Relaxed structures: C2/m CoGe(100) on P212121 ZnO2H2(001)

4 cells of CoGe(100) on 3 of ZnO2H2(001), with [001] along [100]; the film is strained by +2.4% and −2.0% in the plane and −0.3% along its normal. The learned potential PET-MAD placed the film on the substrate, for up to three pairs of terminations. DFT then relaxed up to 6 Å on each side of the interface, with the rest of the substrate held and the rest of the film rigid, and the same atoms of each slab alone.

The interface (48 Co, 48 Ge, 60 H, 60 O and 30 Zn atoms), relaxed in r2SCAN+rVV10:
246
Lattice="4.7653 0 0 0 15.1749 0 0 0 50.4" pbc="T T F"
O 4.114 2.112 6.819
O 4.114 7.17 6.819
O 4.114 12.229 6.819
H 0.257 2.001 7.14
H 0.257 7.06 7.14
H 0.257 12.118 7.14
H 3.628 3.343 7.501
H 3.628 8.401 7.501
H 3.628 13.459 7.501
Zn 3.127 0.792 7.625
Zn 3.127 5.851 7.625
Zn 3.127 10.909 7.625
O 3.249 4.066 8.138
O 3.249 9.124 8.138
O 3.249 14.182 8.138
O 1.611 1.563 8.546
O 1.611 6.621 8.546
O 1.611 11.679 8.546
H 1.182 0.875 9.106
H 4.588 4.262 9.136
H 1.182 5.934 9.106
H 4.588 9.321 9.136
H 1.182 10.992 9.106
H 4.588 14.379 9.136
Zn 2.025 3.237 9.429
Zn 2.025 8.295 9.429
Zn 2.025 13.354 9.429
O 0.54 4.454 9.793
O 0.54 9.512 9.793
O 0.54 14.57 9.793
O 2.92 3.112 11.166
O 2.92 8.171 11.166
O 2.92 13.229 11.166
Zn 4.422 4.324 11.529
Zn 4.422 9.382 11.529
Zn 4.422 14.441 11.529
H 3.553 1.645 11.755
H 2.203 3.228 11.844
H 3.553 6.704 11.755
H 2.203 8.287 11.844
H 3.553 11.762 11.755
H 2.203 13.345 11.844
O 3.903 0.943 12.357
O 3.903 6.001 12.357
O 3.903 11.059 12.357
O 0.863 3.472 12.827
O 0.863 8.53 12.827
O 0.863 13.589 12.827
H 2.562 0.699 13.34
H 2.562 5.758 13.34
H 2.562 10.816 13.34
H 1.215 4.183 13.425
H 1.215 9.241 13.425
H 1.215 14.3 13.425
Zn 0.344 1.797 13.656
Zn 0.344 6.856 13.656
Zn 0.344 11.914 13.656
O 1.839 0.576 14.013
O 1.839 5.635 14.013
O 1.839 10.693 14.013
O 4.222 1.953 15.391
O 4.222 7.011 15.391
O 4.222 12.069 15.391
Zn 2.727 0.732 15.748
Zn 2.727 5.79 15.748
Zn 2.727 10.848 15.748
H 3.598 3.404 15.98
H 3.598 8.463 15.98
H 3.598 13.521 15.98
H 0.179 1.83 16.064
H 0.179 6.888 16.064
H 0.179 11.947 16.064
O 3.245 4.115 16.578
O 3.245 9.174 16.578
O 3.245 14.232 16.578
O 1.52 1.586 17.047
O 1.52 6.644 17.047
O 1.52 11.703 17.047
H 1.167 0.875 17.645
H 4.586 4.359 17.56
H 1.167 5.933 17.645
H 4.586 9.417 17.56
H 1.167 10.992 17.645
H 4.586 14.476 17.56
Zn 2.039 3.261 17.876
Zn 2.039 8.319 17.876
Zn 2.039 13.378 17.876
O 0.543 4.482 18.234
O 0.543 9.54 18.234
O 0.543 14.598 18.234
O 2.926 3.106 19.611
O 2.926 8.164 19.611
O 2.926 13.222 19.611
Zn 4.421 4.326 19.969
Zn 4.421 9.385 19.969
Zn 4.421 14.443 19.969
H 3.55 1.654 20.2
H 3.55 6.712 20.2
H 3.55 11.771 20.2
H 2.203 3.228 20.285
H 2.203 8.287 20.285
H 2.203 13.345 20.285
O 3.903 0.943 20.798
O 3.903 6.001 20.798
O 3.903 11.059 20.798
O 0.863 3.472 21.267
O 0.863 8.53 21.267
O 0.863 13.589 21.267
H 2.506 0.718 21.817
H 2.529 5.786 21.814
H 2.578 10.807 21.816
H 1.196 4.179 21.87
H 1.216 9.227 21.872
H 1.193 14.294 21.876
Zn 0.295 1.819 22.115
Zn 0.303 6.868 22.105
Zn 0.373 11.903 22.078
O 1.79 0.6 22.489
O 1.805 5.669 22.477
O 1.869 10.697 22.499
O 4.117 2.057 23.809
O 4.155 6.998 23.833
O 4.28 12.137 23.811
Zn 2.679 0.79 24.218
Zn 2.639 5.819 24.227
Zn 2.802 10.926 24.204
H 3.627 13.626 24.423
H 0.069 1.948 24.484
H 3.227 3.396 24.486
H 0.113 6.943 24.502
H 3.666 8.569 24.48
H 0.248 12.069 24.47
O 3.318 14.326 25.047
O 2.874 4.093 25.09
O 3.369 9.28 25.096
O 1.411 1.633 25.46
O 1.501 6.816 25.499
O 1.64 11.89 25.456
H 4.252 4.347 25.793
H 1.109 0.881 26.024
H 1.328 11.161 26.047
H 1.097 6.143 26.083
H 4.764 9.605 26.131
H 4.641 14.382 26.056
Zn 2.192 8.383 26.414
O 0.21 4.553 26.47
Zn 2.249 13.447 26.467
Zn 1.779 3.203 26.577
O 0.806 9.744 26.688
O 0.644 14.577 26.658
Ge 4.016 4.567 28.115
Ge 3.842 0.75 28.231
Ge 3.886 12.119 28.185
Ge 3.861 8.281 28.314
Co 0.442 10.212 28.562
Co 0.494 14.031 28.552
Co 2.781 2.718 28.793
Co 2.832 14.001 28.847
Co 0.324 2.579 28.884
Co 2.742 6.391 28.918
Co 2.813 10.2 28.923
Co 0.336 6.486 28.991
Ge 1.526 12.122 29.537
Ge 1.539 0.735 29.56
Ge 1.474 4.518 29.586
Ge 1.499 8.343 29.705
Ge 3.964 10.259 30.946
Ge 4.006 14.009 30.882
Co 1.623 2.634 31.016
Ge 3.989 2.619 30.966
Ge 3.951 6.407 31.017
Co 1.527 10.272 31.008
Co 1.56 14.004 30.98
Co 1.601 6.389 31.113
Co 0.16 0.736 32.272
Co 0.153 4.518 32.272
Co 0.152 8.331 32.266
Co 0.138 12.127 32.287
Ge 2.523 0.715 32.393
Ge 2.519 4.494 32.422
Ge 2.519 8.344 32.42
Ge 2.506 12.148 32.4
Ge 0.191 2.634 33.713
Ge 0.191 6.427 33.713
Ge 0.191 10.221 33.713
Ge 0.191 14.015 33.713
Co 1.355 0.734 34.509
Co 3.738 0.735 34.508
Co 1.355 4.527 34.509
Co 3.738 4.528 34.508
Co 1.355 8.321 34.509
Co 3.738 8.322 34.508
Co 1.355 12.115 34.509
Co 3.738 12.116 34.508
Ge 2.518 2.629 35.304
Ge 2.518 6.423 35.304
Ge 2.518 10.217 35.304
Ge 2.518 14.01 35.304
Ge 0.181 0.736 36.609
Ge 0.181 4.529 36.609
Ge 0.181 8.323 36.609
Ge 0.181 12.117 36.609
Co 2.554 0.736 36.737
Co 2.554 4.53 36.737
Co 2.554 8.323 36.737
Co 2.554 12.117 36.737
Co 1.099 2.628 37.956
Co 1.099 6.422 37.956
Co 1.099 10.215 37.956
Co 1.099 14.009 37.956
Ge 3.472 2.627 38.087
Ge 3.472 6.421 38.087
Ge 3.472 10.215 38.087
Ge 3.472 14.008 38.087
Ge 1.141 0.734 39.394
Ge 1.141 4.527 39.394
Ge 1.141 8.321 39.394
Ge 1.141 12.115 39.394
Co 2.312 2.631 40.182
Co 4.695 2.629 40.174
Co 2.312 6.425 40.182
Co 4.695 6.422 40.174
Co 2.312 10.219 40.182
Co 4.695 10.216 40.174
Co 2.312 14.012 40.182
Co 4.695 14.01 40.174
Ge 3.466 0.735 40.958
Ge 3.466 4.528 40.958
Ge 3.466 8.322 40.958
Ge 3.466 12.116 40.958
Ge 1.176 2.629 42.294
Ge 1.176 6.422 42.294
Ge 1.176 10.216 42.294
Ge 1.176 14.01 42.294
Co 3.569 2.63 42.416
Co 3.569 6.424 42.416
Co 3.569 10.218 42.416
Co 3.569 14.012 42.416
Co 2.154 0.732 43.317
Co 2.154 4.526 43.317
Co 2.154 8.32 43.317
Co 2.154 12.113 43.317
Ge 4.543 0.734 43.635
Ge 4.543 4.527 43.635
Ge 4.543 8.321 43.635
Ge 4.543 12.115 43.635

The strained slab of C2/m CoGe(100) alone (48 Co and 48 Ge atoms), relaxed in r2SCAN+rVV10:
96
Lattice="4.7653 0 0 0 15.1749 0 0 0 28.8" pbc="T T F"
Ge 3.96 0.744 6.674
Ge 3.96 4.537 6.675
Ge 3.96 8.331 6.675
Ge 3.961 12.125 6.674
Co 0.385 2.64 7.284
Co 2.818 2.64 7.336
Co 0.385 6.434 7.284
Co 2.817 6.434 7.336
Co 0.385 10.228 7.284
Co 2.818 10.228 7.336
Co 0.385 14.021 7.284
Co 2.818 14.021 7.335
Ge 1.567 0.743 7.993
Ge 1.566 4.537 7.994
Ge 1.566 8.331 7.994
Ge 1.567 12.125 7.992
Ge 4.01 2.64 9.412
Ge 4.01 6.434 9.412
Ge 4.01 10.228 9.412
Ge 4.01 14.021 9.411
Co 1.609 2.64 9.456
Co 1.609 6.434 9.456
Co 1.609 10.228 9.455
Co 1.609 14.021 9.455
Co 0.173 0.744 10.74
Co 0.173 4.538 10.74
Co 0.173 8.332 10.74
Co 0.173 12.125 10.74
Ge 2.535 0.743 10.86
Ge 2.535 4.537 10.86
Ge 2.535 8.331 10.86
Ge 2.535 12.124 10.86
Ge 0.213 2.641 12.174
Ge 0.213 6.435 12.174
Ge 0.213 10.228 12.174
Ge 0.213 14.022 12.174
Co 1.377 0.741 12.969
Co 3.761 0.742 12.968
Co 1.377 4.535 12.969
Co 3.761 4.536 12.968
Co 1.377 8.328 12.969
Co 3.761 8.33 12.968
Co 1.377 12.122 12.969
Co 3.761 12.123 12.968
Ge 2.541 2.637 13.764
Ge 2.541 6.431 13.764
Ge 2.541 10.224 13.764
Ge 2.541 14.018 13.764
Ge 0.204 0.743 15.07
Ge 0.204 4.537 15.07
Ge 0.204 8.331 15.07
Ge 0.204 12.124 15.07
Co 2.577 0.744 15.198
Co 2.577 4.537 15.198
Co 2.577 8.331 15.198
Co 2.577 12.125 15.198
Co 1.122 2.635 16.417
Co 1.122 6.429 16.417
Co 1.122 10.223 16.417
Co 1.122 14.017 16.417
Ge 3.494 2.635 16.548
Ge 3.494 6.428 16.548
Ge 3.494 10.222 16.548
Ge 3.494 14.016 16.548
Ge 1.164 0.741 17.854
Ge 1.164 4.535 17.854
Ge 1.164 8.328 17.854
Ge 1.164 12.122 17.854
Co 2.335 2.639 18.643
Co 4.717 2.636 18.635
Co 2.335 6.432 18.643
Co 4.717 6.43 18.635
Co 2.335 10.226 18.643
Co 4.717 10.224 18.635
Co 2.335 14.02 18.643
Co 4.717 14.017 18.635
Ge 3.489 0.742 19.419
Ge 3.489 4.536 19.419
Ge 3.489 8.329 19.419
Ge 3.489 12.123 19.419
Ge 1.199 2.636 20.754
Ge 1.199 6.43 20.754
Ge 1.199 10.223 20.754
Ge 1.199 14.017 20.754
Co 3.592 2.638 20.877
Co 3.592 6.432 20.877
Co 3.592 10.225 20.877
Co 3.592 14.019 20.877
Co 2.176 0.74 21.778
Co 2.176 4.533 21.778
Co 2.176 8.327 21.778
Co 2.176 12.121 21.778
Ge 4.566 0.741 22.096
Ge 4.566 4.535 22.096
Ge 4.566 8.328 22.096
Ge 4.566 12.122 22.096

The interface (48 Co, 48 Ge, 60 H, 60 O and 30 Zn atoms), relaxed in r2SCAN+rVV10:
246
Lattice="4.7653 0 0 0 15.1749 0 0 0 50.4" pbc="T T F"
O 4.114 2.112 6.757
O 4.114 7.17 6.757
O 4.114 12.229 6.757
H 0.257 2.001 7.079
H 0.257 7.06 7.079
H 0.257 12.118 7.079
H 3.628 3.343 7.439
H 3.628 8.401 7.439
H 3.628 13.459 7.439
Zn 3.127 0.792 7.563
Zn 3.127 5.851 7.563
Zn 3.127 10.909 7.563
O 3.249 4.066 8.077
O 3.249 9.124 8.077
O 3.249 14.182 8.077
O 1.611 1.563 8.485
O 1.611 6.621 8.485
O 1.611 11.679 8.485
H 1.182 0.875 9.044
H 1.182 5.934 9.044
H 1.182 10.992 9.044
H 4.588 4.262 9.075
H 4.588 9.321 9.075
H 4.588 14.379 9.075
Zn 2.025 3.237 9.368
Zn 2.025 8.295 9.368
Zn 2.025 13.354 9.368
O 0.54 4.454 9.732
O 0.54 9.512 9.732
O 0.54 14.57 9.732
O 2.92 3.112 11.105
O 2.92 8.171 11.105
O 2.92 13.229 11.105
Zn 4.422 4.324 11.468
Zn 4.422 9.382 11.468
Zn 4.422 14.441 11.468
H 3.553 1.645 11.693
H 3.553 6.704 11.693
H 3.553 11.762 11.693
H 2.203 3.228 11.783
H 2.203 8.287 11.783
H 2.203 13.345 11.783
O 3.903 0.943 12.296
O 3.903 6.001 12.296
O 3.903 11.059 12.296
O 0.863 3.472 12.766
O 0.863 8.53 12.766
O 0.863 13.589 12.766
H 2.562 0.699 13.279
H 2.562 5.758 13.279
H 2.562 10.816 13.279
H 1.215 4.183 13.364
H 1.215 9.241 13.364
H 1.215 14.3 13.364
Zn 0.344 1.797 13.595
Zn 0.344 6.856 13.595
Zn 0.344 11.914 13.595
O 1.839 0.576 13.952
O 1.839 5.635 13.952
O 1.839 10.693 13.952
O 4.222 1.953 15.33
O 4.222 7.011 15.33
O 4.222 12.069 15.33
Zn 2.727 0.732 15.687
Zn 2.727 5.79 15.687
Zn 2.727 10.848 15.687
H 3.598 3.404 15.918
H 3.598 8.463 15.918
H 3.598 13.521 15.918
H 0.179 1.83 16.003
H 0.179 6.888 16.003
H 0.179 11.947 16.003
O 3.245 4.115 16.516
O 3.245 9.174 16.516
O 3.245 14.232 16.516
O 1.52 1.586 16.986
O 1.52 6.644 16.986
O 1.52 11.703 16.986
H 4.586 4.359 17.499
H 4.586 9.417 17.499
H 4.586 14.476 17.499
H 1.167 0.875 17.584
H 1.167 5.933 17.584
H 1.167 10.992 17.584
Zn 2.039 3.261 17.815
Zn 2.039 8.319 17.815
Zn 2.039 13.378 17.815
O 0.543 4.482 18.172
O 0.543 9.54 18.172
O 0.543 14.598 18.172
O 2.926 3.106 19.55
O 2.926 8.164 19.55
O 2.926 13.222 19.55
Zn 4.421 4.326 19.907
Zn 4.421 9.385 19.907
Zn 4.421 14.443 19.907
H 3.55 1.654 20.138
H 3.55 6.712 20.138
H 3.55 11.771 20.138
H 2.203 3.228 20.223
H 2.203 8.287 20.223
H 2.203 13.345 20.223
O 3.903 0.943 20.736
O 3.903 6.001 20.736
O 3.903 11.059 20.736
O 0.863 3.472 21.206
O 0.863 8.53 21.206
O 0.863 13.589 21.206
H 2.563 0.681 21.753
H 1.19 4.173 21.818
H 2.498 5.796 21.758
H 1.202 9.23 21.815
H 2.549 10.815 21.769
H 1.214 14.287 21.811
Zn 0.357 1.78 22.026
Zn 0.339 11.914 22.033
Zn 0.284 6.89 22.055
O 1.847 0.556 22.426
O 1.792 5.693 22.442
O 1.838 10.702 22.448
O 4.187 1.952 23.733
O 4.193 12.151 23.746
O 4.165 7.197 23.774
Zn 2.766 0.662 24.149
Zn 2.692 5.98 24.151
Zn 2.748 10.916 24.168
H 3.607 3.553 24.267
H 0.162 1.872 24.384
H 0.126 7.074 24.437
H 0.183 12.113 24.388
H 3.532 13.533 24.584
H 3.512 8.617 24.656
O 3.263 4.248 24.878
O 3.136 9.318 25.237
O 3.214 14.245 25.194
O 1.545 1.669 25.307
O 1.523 11.926 25.33
O 1.469 6.833 25.426
H 1.119 11.16 25.826
H 1.175 0.98 25.917
H 4.553 4.41 26.008
H 1.128 6.106 26.001
H 4.543 14.516 26.041
Zn 2.043 3.341 26.054
H 4.485 9.722 26.232
O 0.599 4.56 26.547
Zn 1.863 8.445 26.512
O 0.634 14.725 26.511
O 0.6 9.934 26.63
Zn 2.022 13.327 26.57
Co 0.742 11.073 28.226
Ge 3.167 3.518 28.328
Co 0.756 3.587 28.25
Ge 3.4 7.299 28.287
Ge 3.169 11.197 28.257
Co 0.728 15.069 28.366
Ge 3.164 15.058 28.428
Co 0.99 7.341 28.677
Co 2.234 13.056 29.335
Co 2.35 9.307 29.424
Co 2.178 1.704 29.51
Co 2.361 5.419 29.48
Ge 4.681 13.045 29.517
Ge 4.641 1.768 29.607
Ge 4.731 5.4 29.597
Ge 4.72 9.279 29.591
Ge 2.229 7.378 30.915
Ge 2.237 11.176 30.912
Ge 2.233 3.582 30.992
Ge 2.181 14.961 30.965
Co 3.43 13.069 31.641
Co 1.036 1.697 31.728
Co 3.426 1.682 31.701
Co 1.058 5.481 31.685
Co 3.446 5.49 31.71
Co 1.066 9.288 31.672
Co 3.444 9.268 31.688
Co 1.044 13.057 31.656
Ge 4.653 3.591 32.523
Ge 4.675 7.383 32.505
Ge 4.651 11.174 32.492
Ge 4.646 14.953 32.5
Ge 2.216 1.687 33.796
Ge 2.216 5.48 33.796
Ge 2.216 9.274 33.796
Ge 2.216 13.068 33.796
Co 4.608 1.687 33.924
Co 4.608 5.481 33.924
Co 4.608 9.274 33.924
Co 4.608 13.068 33.924
Co 1.298 3.579 35.143
Co 1.298 7.373 35.143
Co 1.298 11.166 35.143
Co 1.298 14.96 35.143
Ge 3.691 3.578 35.274
Ge 3.691 7.372 35.274
Ge 3.691 11.166 35.274
Ge 3.691 14.959 35.274
Ge 1.265 1.688 36.579
Ge 1.265 5.481 36.579
Ge 1.265 9.275 36.579
Ge 1.265 13.069 36.579
Co 0.101 3.581 37.374
Co 2.483 3.583 37.373
Co 0.101 7.375 37.374
Co 2.483 7.376 37.373
Co 0.101 11.169 37.374
Co 2.483 11.17 37.373
Co 0.101 14.963 37.374
Co 2.483 14.964 37.373
Ge 3.703 1.683 38.169
Ge 3.703 5.477 38.169
Ge 3.703 9.271 38.169
Ge 3.703 13.065 38.169
Ge 1.244 3.578 39.467
Ge 1.244 7.372 39.467
Ge 1.244 11.166 39.467
Ge 1.244 14.959 39.467
Co 3.63 3.58 39.602
Co 3.63 7.373 39.602
Co 3.63 11.167 39.602
Co 3.63 14.961 39.602
Co 0.289 1.684 40.759
Co 0.289 5.478 40.759
Co 0.289 9.271 40.759
Co 0.289 13.065 40.759
Ge 2.682 1.683 40.895
Ge 2.682 5.477 40.895
Ge 2.682 9.27 40.895
Ge 2.682 13.064 40.895
Ge 0.218 3.581 42.273
Ge 0.218 7.375 42.273
Ge 0.218 11.168 42.273
Ge 0.218 14.962 42.273
Co 1.466 1.683 42.932
Co 1.466 5.477 42.932
Co 1.466 9.27 42.932
Co 1.466 13.064 42.932
Co 3.811 1.685 42.988
Co 3.811 5.479 42.988
Co 3.811 9.272 42.988
Co 3.811 13.066 42.988
Ge 2.613 3.581 43.64
Ge 2.613 7.375 43.64
Ge 2.613 11.168 43.64
Ge 2.613 14.962 43.64

The strained slab of C2/m CoGe(100) alone (48 Co and 48 Ge atoms), relaxed in r2SCAN+rVV10:
96
Lattice="4.7653 0 0 0 15.1749 0 0 0 28.8" pbc="T T F"
Ge 3.326 3.568 6.672
Ge 3.324 7.36 6.67
Ge 3.323 11.156 6.672
Ge 3.324 14.951 6.67
Co 0.936 3.568 7.076
Co 0.934 7.361 7.074
Co 0.935 11.155 7.077
Co 0.935 14.95 7.075
Co 2.333 1.673 7.896
Co 2.333 5.464 7.896
Co 2.331 9.257 7.898
Co 2.331 13.054 7.898
Ge 4.698 1.671 8.053
Ge 4.697 5.466 8.054
Ge 4.697 9.258 8.052
Ge 4.697 13.053 8.053
Ge 2.239 3.568 9.373
Ge 2.239 7.362 9.372
Ge 2.239 11.155 9.371
Ge 2.239 14.949 9.372
Co 1.081 1.671 10.142
Co 1.081 5.465 10.142
Co 1.081 9.26 10.142
Co 1.081 13.052 10.142
Co 3.453 1.671 10.154
Co 3.453 5.466 10.154
Co 3.453 9.259 10.154
Co 3.453 13.052 10.154
Ge 4.678 3.568 10.958
Ge 4.679 7.362 10.959
Ge 4.679 11.155 10.959
Ge 4.679 14.949 10.959
Ge 2.243 1.671 12.255
Ge 2.243 5.465 12.255
Ge 2.243 9.258 12.255
Ge 2.243 13.052 12.255
Co 4.635 1.671 12.383
Co 4.635 5.465 12.383
Co 4.635 9.259 12.383
Co 4.635 13.053 12.383
Co 1.325 3.563 13.602
Co 1.325 7.357 13.602
Co 1.325 11.151 13.602
Co 1.325 14.945 13.602
Ge 3.717 3.563 13.733
Ge 3.717 7.356 13.733
Ge 3.717 11.15 13.733
Ge 3.717 14.944 13.733
Ge 1.291 1.672 15.037
Ge 1.291 5.466 15.037
Ge 1.291 9.26 15.037
Ge 1.291 13.053 15.037
Co 0.127 3.566 15.833
Co 2.509 3.567 15.832
Co 0.127 7.36 15.833
Co 2.509 7.361 15.832
Co 0.127 11.153 15.833
Co 2.509 11.155 15.832
Co 0.127 14.947 15.833
Co 2.509 14.948 15.832
Ge 3.729 1.668 16.628
Ge 3.729 5.462 16.628
Ge 3.729 9.255 16.628
Ge 3.729 13.049 16.628
Ge 1.27 3.563 17.926
Ge 1.27 7.356 17.926
Ge 1.27 11.15 17.926
Ge 1.27 14.944 17.926
Co 3.656 3.564 18.061
Co 3.656 7.358 18.061
Co 3.656 11.152 18.061
Co 3.656 14.945 18.061
Co 0.316 1.668 19.217
Co 0.316 5.462 19.217
Co 0.316 9.256 19.217
Co 0.316 13.05 19.217
Ge 2.709 1.667 19.354
Ge 2.709 5.461 19.354
Ge 2.709 9.255 19.354
Ge 2.709 13.049 19.354
Ge 0.245 3.565 20.731
Ge 0.245 7.359 20.731
Ge 0.245 11.153 20.731
Ge 0.245 14.947 20.731
Co 1.492 1.667 21.391
Co 3.838 1.669 21.447
Co 1.492 5.461 21.391
Co 3.838 5.463 21.447
Co 1.492 9.255 21.391
Co 3.838 9.257 21.447
Co 1.492 13.049 21.391
Co 3.838 13.051 21.447
Ge 2.639 3.565 22.098
Ge 2.639 7.359 22.098
Ge 2.639 11.153 22.098
Ge 2.639 14.947 22.098
